Relaxed surfaces of RuAsSe (P21/c)

Miller indices refer to the conventional cell with roughly a = 6.2 Å, b = 6.1 Å, c = 6.2 Å, beta = 113.0°. A slab's termination, or an adsorbate's site, needn't be the most stable one. Unless it was free, the lattice is the bulk crystal's, which may come from another functional.

A (100) slab (8 As, 8 Ru and 8 Se atoms), relaxed in r2SCAN+rVV10 with the first 12 atoms held:
24
Lattice="6.0709 0 0 0 6.1539 0 0 0 23.859" pbc="T T F"
As 5.27 1.088 9.936
As 3.836 4.165 9.936
Ru 3.048 1.911 10.666
Ru 6.058 4.988 10.666
Se 0.774 2.72 11.03
Se 2.261 5.797 11.03
Se 3.81 2.691 12.829
Se 5.297 5.768 12.829
Ru 3.022 0.423 13.193
Ru 0.013 3.5 13.193
As 0.801 1.246 13.923
As 2.235 4.323 13.923
Se 5.314 2.719 7.18
Se 3.792 5.796 7.18
Ru 6.033 0.455 7.909
Ru 3.073 3.532 7.909
As 2.202 1.3 8.116
As 0.833 4.377 8.116
As 3.869 1.033 15.743
As 5.238 4.11 15.743
Ru 0.038 1.879 15.95
Ru 2.998 4.956 15.95
Se 2.279 2.692 16.679
Se 0.756 5.769 16.679

A (001) slab (8 As, 8 Ru and 8 Se atoms), relaxed in r2SCAN+rVV10 with the first 12 atoms held:
24
Lattice="6.0709 0 0 0 6.0842 0 0 0 24.4039" pbc="T T F"
As 0.801 4.913 10.052
Se 2.261 1.627 10.423
Ru 3.022 3.924 10.532
Ru 6.058 0.98 11.03
Se 5.297 3.277 11.14
As 3.836 6.075 11.511
As 2.235 3.733 12.893
Se 0.774 0.447 13.264
Ru 0.013 2.744 13.374
Ru 3.048 5.884 13.872
Se 3.81 2.097 13.981
As 5.27 4.895 14.352
As 2.129 0.174 7.45
Se 0.657 3.022 7.41
Ru 6.068 5.314 7.956
Se 3.75 4.531 8.225
Ru 2.905 2.225 8.259
As 5.166 1.419 8.445
As 0.905 2.305 15.959
Ru 3.166 1.499 16.145
Se 2.321 5.277 16.178
Ru 0.003 4.494 16.447
Se 5.414 0.702 16.994
As 3.942 3.55 16.954

A (010) slab (8 As, 8 Ru and 8 Se atoms), relaxed in r2SCAN+rVV10:
24
Lattice="6.0842 0 0 -2.3604 5.6833 0 0 0 25.128" pbc="T T F"
Se 1.535 1.039 7.188
As 3.898 3.49 7.259
Ru 3.807 1.189 8.119
Ru -0.197 4.575 8.144
Se 2.126 4.625 8.741
As -0.032 2.147 8.781
As -1.19 4.99 10.248
Se 3.276 1.788 10.278
Ru 0.976 1.666 11.037
Ru 2.756 4.011 11.067
Se 0.459 3.898 11.819
As 4.928 0.681 11.856
Se 1.639 1.057 13.309
As 3.748 3.523 13.272
Ru 3.936 1.169 14.061
Ru -0.204 4.508 14.091
Se 2.096 4.63 14.85
As -0.01 2.148 14.88
As -1.212 4.988 16.347
Se 3.306 1.784 16.387
Ru 0.983 1.733 16.984
Ru 2.626 4.031 17.009
As 5.078 0.648 17.869
Se 0.355 3.88 17.94

A (11-1) slab (12 As, 12 Ru and 12 Se atoms), relaxed in r2SCAN+rVV10 with the first 12 atoms held:
36
Lattice="6.7946 0 0 -3.3345 7.9218 0 0 0 25.4205" pbc="T T F"
Se 3.51 1.728 11.11
As -0.064 1.486 11.439
Ru 1.934 0.051 11.884
Ru 3.664 4.032 11.901
Ru -0.204 3.889 12.031
Ru 1.526 7.87 12.048
As 3.524 6.435 12.493
Se -0.05 6.194 12.822
As 1.794 3.702 13.522
Se 5.014 3.42 13.817
Se 1.78 1.233 14.015
As 5.001 0.951 14.31
Se 0.107 5.072 7.195
As 3.407 4.75 7.727
Ru -1.38 3.354 8.097
Ru 0.136 7.311 8.093
Ru 1.477 3.326 8.232
Ru 3.386 7.088 8.244
As 3.455 1.818 8.544
Se -0.022 1.543 8.914
As -1.543 6.994 9.667
Se 1.656 6.779 9.801
Se -1.556 4.483 10.141
As 1.672 4.264 10.42
Se 3.508 6.396 14.978
As -0.07 6.146 15.394
Ru 0.216 0.851 15.819
Ru 1.928 4.7 15.766
Ru 3.095 0.611 15.919
Ru 4.824 4.618 15.949
As 0.044 3.232 16.251
Se 3.247 2.944 16.884
As 5.109 0.399 17.317
Se 1.563 0.186 17.796
Se 2.067 5.938 17.988
As -2.237 5.696 18.125
